Relaxed surfaces of GdAgHg7Cd3Te4Se8 (P1)

Miller indices refer to the conventional cell with roughly a = 13.3 Å, b = 7.7 Å, c = 7.3 Å, alpha = 90.0°, beta = 90.0°, gamma = 90.0°. A slab's termination, or an adsorbate's site, needn't be the most stable one. Unless it was free, the lattice is the bulk crystal's, which may come from another functional.

A (100) slab (1 Ag, 3 Cd, 1 Gd, 7 Hg, 8 Se and 4 Te atoms, net moment 7 μB), relaxed in r2SCAN+rVV10 with the first 8 atoms held:
24
Lattice="7.2404 0 0 0.0203 7.6982 0 0 0 26.9481" pbc="T T F"
Hg 3.744 5.027 12.209
Hg 7.184 2.482 12.442
Se 1.015 4.992 12.434
Se 4.547 2.535 12.565
Se 4.514 6.432 14.419
Gd 0.02 6.461 14.576
Se 1.004 1.343 14.697
Hg 3.745 1.238 14.881
Se 4.541 2.245 7.933
Se 0.865 5.257 7.88
Hg 3.181 4.337 8.309
Hg 6.886 3.093 8.497
Te 4.603 6.32 9.93
Te 1.008 1.247 10.178
Cd 3.858 1.331 10.35
Cd 0.174 6.234 10.261
Ag 3.798 5.251 16.673
Cd 0.083 2.712 16.834
Te 4.523 2.563 17.101
Te 1.007 5.348 17.096
Hg 3.09 0.345 18.729
Hg 6.652 7.408 18.899
Se 0.969 1.636 19.142
Se 4.577 6.066 19.135

A (010) slab (2 Ag, 6 Cd, 2 Gd, 14 Hg, 16 Se and 8 Te atoms, net moment 14 μB), relaxed in r2SCAN+rVV10 with the first 24 atoms held:
48
Lattice="7.2404 0 0 0.0058 13.3118 0 0 0 28.4366" pbc="T T F"
Hg 3.745 1.982 11.612
Te 1.021 6.64 11.625
Hg 3.737 10.932 11.569
Se 1.024 10.992 11.579
Se 1.004 2.165 11.719
Cd 3.842 6.562 11.813
Cd 0.182 13.171 12.814
Se 4.547 4.286 12.929
Hg 7.184 4.41 12.877
Hg 0.008 8.966 12.946
Se 4.589 8.818 12.974
Te 4.623 13.159 13.049
Se 1.015 4.395 15.388
Hg 3.744 4.62 15.425
Se 0.994 8.832 15.433
Hg 3.643 9.138 15.459
Te 1.072 13.128 15.491
Ag 3.83 0.145 15.7
Cd 0.221 6.613 16.613
Gd 0.02 2.239 16.837
Se 4.514 2.397 16.809
Te 4.653 6.802 16.812
Hg 7.196 10.869 16.828
Se 4.585 11.168 16.788
Te 0.761 13.111 7.425
Se 0.838 4.348 7.638
Se 0.74 8.761 7.585
Hg 3.026 9.367 8.383
Hg 3.214 4.634 8.548
Ag 3.133 0.137 8.609
Cd 0.181 6.573 8.914
Hg 0.069 10.945 9.015
Gd 0.036 2.135 9.088
Se 4.482 2.317 9.073
Te 4.595 6.888 9.102
Se 4.563 11.241 9.085
Te 1.049 6.538 19.332
Hg 3.941 10.822 19.31
Se 1.062 10.913 19.308
Se 0.976 2.072 19.44
Hg 3.927 2.105 19.405
Cd 3.928 6.502 19.535
Cd 6.997 13.081 19.928
Hg 6.801 4.314 20.01
Hg 6.835 8.878 19.996
Se 4.417 4.29 20.868
Se 4.453 8.735 20.852
Te 4.434 13.134 20.877

A (210) slab (3 Ag, 9 Cd, 3 Gd, 21 Hg, 24 Se and 12 Te atoms, net moment 21 μB), relaxed in r2SCAN+rVV10 with the first 36 atoms held:
72
Lattice="7.2404 0 0 0.0464 20.2622 0 0 0 30.8335" pbc="T T F"
Hg 7.184 4.783 12.007
Ag 3.856 18.614 12.025
Se 4.547 4.742 12.135
Te 1.092 18.241 12.139
Te 4.653 9.328 12.747
Cd 0.221 9.054 12.761
Hg 3.745 2.243 13.029
Se 1.004 2.443 12.96
Hg 3.744 6.855 13.504
Hg 7.268 13.601 13.648
Se 1.015 6.681 13.651
Se 4.609 13.526 13.778
Se 4.606 17.952 14.472
Te 1.042 11.085 14.556
Cd 3.863 11.177 14.737
Hg 7.216 17.788 14.725
Hg 3.663 15.623 15.15
Cd 0.176 1.777 15.424
Se 1.014 15.404 15.366
Te 4.617 1.947 15.586
Se 4.514 6.462 16.093
Gd 0.02 6.381 16.231
Hg 3.777 19.638 16.316
Se 1.065 19.684 16.277
Ag 3.83 4.156 17.083
Hg 7.204 10.587 17.065
Te 1.066 3.782 17.197
Se 4.567 10.546 17.192
Cd 0.242 14.857 17.819
Te 4.674 15.132 17.805
Se 1.024 8.247 18.017
Hg 3.765 8.047 18.086
Hg 3.764 12.659 18.561
Se 1.036 12.485 18.708
Hg 0.048 19.405 18.705
Se 4.629 19.33 18.836
Te 4.315 3.742 7.488
Se 4.368 7.79 8.52
Cd 6.775 3.239 8.554
Se 0.617 0.9 8.74
Hg 3 1.87 8.898
Hg 6.749 7.945 9.355
Se 4.423 12.278 9.364
Te 0.948 5.461 9.492
Cd 3.842 5.5 9.707
Hg 3.818 9.859 10.042
Te 4.419 16.597 10.093
Hg 6.791 12.055 10.222
Se 0.999 9.793 10.333
Cd 6.937 16.153 10.946
Se 4.312 0.701 10.951
Se 1.058 13.939 11.218
Hg 3.924 14.175 11.264
Gd 7.028 0.53 11.362
Se 4.727 3.346 19.469
Te 1.06 16.87 19.596
Hg 3.233 1.304 19.774
Cd 3.891 17.002 19.801
Hg 0.213 3.198 19.928
Cd 0.245 7.53 20.52
Se 0.906 0.753 20.609
Hg 3.309 5.21 20.59
Te 4.622 7.691 20.639
Se 4.526 12.104 21.145
Gd 0.075 11.846 21.273
Se 0.921 5.167 21.479
Ag 3.151 9.936 21.457
Hg 6.925 15.712 21.696
Hg 3.311 14.245 22.156
Se 4.543 16.487 22.296
Te 0.808 9.328 22.589
Se 0.908 13.826 23.03

A (2-10) slab (3 Ag, 9 Cd, 3 Gd, 21 Hg, 24 Se and 12 Te atoms, net moment 21 μB), relaxed in r2SCAN+rVV10 with the first 30 atoms held:
72
Lattice="7.2404 0 0 -0.0347 20.4439 0 0 0 30.5253" pbc="T T F"
Hg 3.729 13.823 12.085
Hg 3.751 9.117 12.603
Hg 7.196 2.277 12.702
Se 1.01 9.156 12.811
Se 4.585 2.504 12.901
Te 1.072 4.77 13.524
Se 4.574 18.431 13.635
Hg -0.007 18.549 13.727
Ag 3.836 4.829 13.91
Hg 3.757 0.436 14.303
Se 1.044 0.467 14.354
Cd 0.207 14.24 14.368
Te 4.639 14.215 14.642
Se 4.553 9.641 15.205
Hg 7.19 9.761 15.263
Se 0.979 16.588 15.263
Hg 3.628 16.771 15.511
Te 1.027 12.171 16.119
Gd 0.025 5.351 16.234
Cd 3.848 11.979 16.184
Se 4.52 5.475 16.335
Cd 0.202 0.971 16.808
Se 1.021 7.86 16.904
Te 4.644 0.787 16.952
Hg 3.749 7.98 17.098
Hg 3.771 3.274 17.615
Hg 7.181 16.879 17.715
Se 1.03 3.313 17.823
Se 4.571 17.105 17.914
Te 1.058 19.371 18.536
Se 4.233 7.984 7.722
Hg 6.425 8.925 8.365
Te 0.938 10.931 8.506
Se 4.457 3.61 8.576
Hg 6.757 4.4 9.219
Te 4.419 19.852 9.221
Se 0.957 6.478 9.301
Ag 3.302 9.785 9.311
Hg 3.652 5.982 9.367
Cd 6.956 20.367 10.023
Se 4.396 15.417 10.115
Se 1.005 2.136 10.255
Hg 3.762 1.833 10.464
Hg 6.765 15.893 10.84
Cd 3.935 17.849 11.094
Te 1.057 18.103 11.125
Se 4.43 11.293 11.229
Gd 7.202 11.243 11.265
Cd 0.189 6.817 11.776
Se 0.96 13.775 11.903
Te 4.625 6.626 11.99
Se 4.584 12.704 18.63
Hg 0.007 12.293 18.721
Ag 3.865 19.457 18.975
Se 0.885 14.901 19.308
Cd 0.27 8.309 19.408
Hg 3.548 15.186 19.387
Te 4.641 8.423 19.696
Hg 3.159 10.914 19.748
Se 4.621 3.802 20.223
Hg 0.177 3.959 20.291
Cd 3.385 6.064 20.486
Se 0.792 10.645 20.58
Hg 3.157 1.955 21.244
Gd 7.111 20.105 21.157
Cd 6.945 16.094 21.269
Te 0.834 6.385 21.396
Se 4.369 20.048 21.509
Hg 3.174 17.716 22.025
Se 0.783 2.09 22.145
Te 4.413 15.314 22.075
Se 0.689 18.001 22.746

A (310) slab (3 Ag, 9 Cd, 3 Gd, 21 Hg, 24 Se and 12 Te atoms, net moment 21 μB), relaxed in r2SCAN+rVV10 with the first 24 atoms held:
72
Lattice="7.2404 0 0 0.0667 26.5523 0 0 0 24.7537" pbc="T T F"
Se 4.494 0.135 11.549
Cd 0.221 8.705 11.645
Te 4.653 8.972 11.579
Hg 7.268 13.339 11.649
Se 4.606 17.767 11.629
Gd 7.24 0.081 11.7
Hg 7.184 4.369 11.718
Se 4.609 13.29 11.791
Cd 0.222 21.96 11.785
Se 4.547 4.353 11.851
Hg 7.216 17.654 11.908
Te 4.664 22.158 11.912
Hg 3.663 15.609 12.738
Hg 3.744 6.689 12.792
Se 1.015 6.546 12.97
Te 1.042 11.042 13.02
Se 1.014 15.436 12.992
Ag 3.876 24.612 12.961
Se 1.004 2.254 13.099
Se 1.065 19.81 13.071
Hg 3.777 19.773 13.118
Te 1.113 24.267 13.143
Hg 3.745 2.07 13.204
Cd 3.863 11.166 13.18
Te 4.295 2.309 7.496
Te 4.315 15.435 7.57
Se 4.389 11.087 7.728
Se 4.385 6.503 7.76
Se 4.231 19.97 7.811
Se 4.174 24.283 7.872
Cd 6.833 2.032 8.437
Hg 6.772 6.841 8.545
Hg 6.767 11.138 8.607
Cd 6.828 15.401 8.588
Hg 6.536 23.933 8.688
Hg 3.786 8.81 8.804
Hg 3.617 0.073 8.935
Ag 3.617 17.671 9.011
Te 0.946 4.404 9.113
Se 0.974 8.902 9.112
Se 0.824 26.328 9.054
Se 0.98 13.229 9.181
Hg 3.856 13.295 9.199
Te 0.836 17.796 9.197
Se 0.725 21.855 9.182
Hg 3.508 22.068 9.236
Cd 3.836 4.424 9.317
Gd 5.896 19.841 9.862
Se 4.51 6.725 15.436
Te 4.706 15.551 15.41
Se 4.738 24.339 15.469
Gd 0.069 6.682 15.621
Cd 0.35 15.401 15.582
Hg 0.184 19.868 15.622
Se 4.647 20.058 15.61
Cd 0.177 2.126 15.68
Hg 0.228 11.129 15.684
Se 4.649 11.137 15.694
Te 4.557 2.292 15.791
Hg 0.221 24.289 15.942
Ag 3.093 4.661 16.123
Hg 3.271 8.952 16.102
Hg 3.211 22.409 16.129
Hg 3.228 13.354 16.185
Cd 3.393 17.892 16.223
Hg 3.325 26.393 16.202
Se 0.897 22.004 17.048
Se 0.897 8.92 17.057
Se 0.848 13.266 17.066
Se 0.928 26.529 17.062
Te 0.863 17.648 17.172
Te 0.712 4.353 17.291
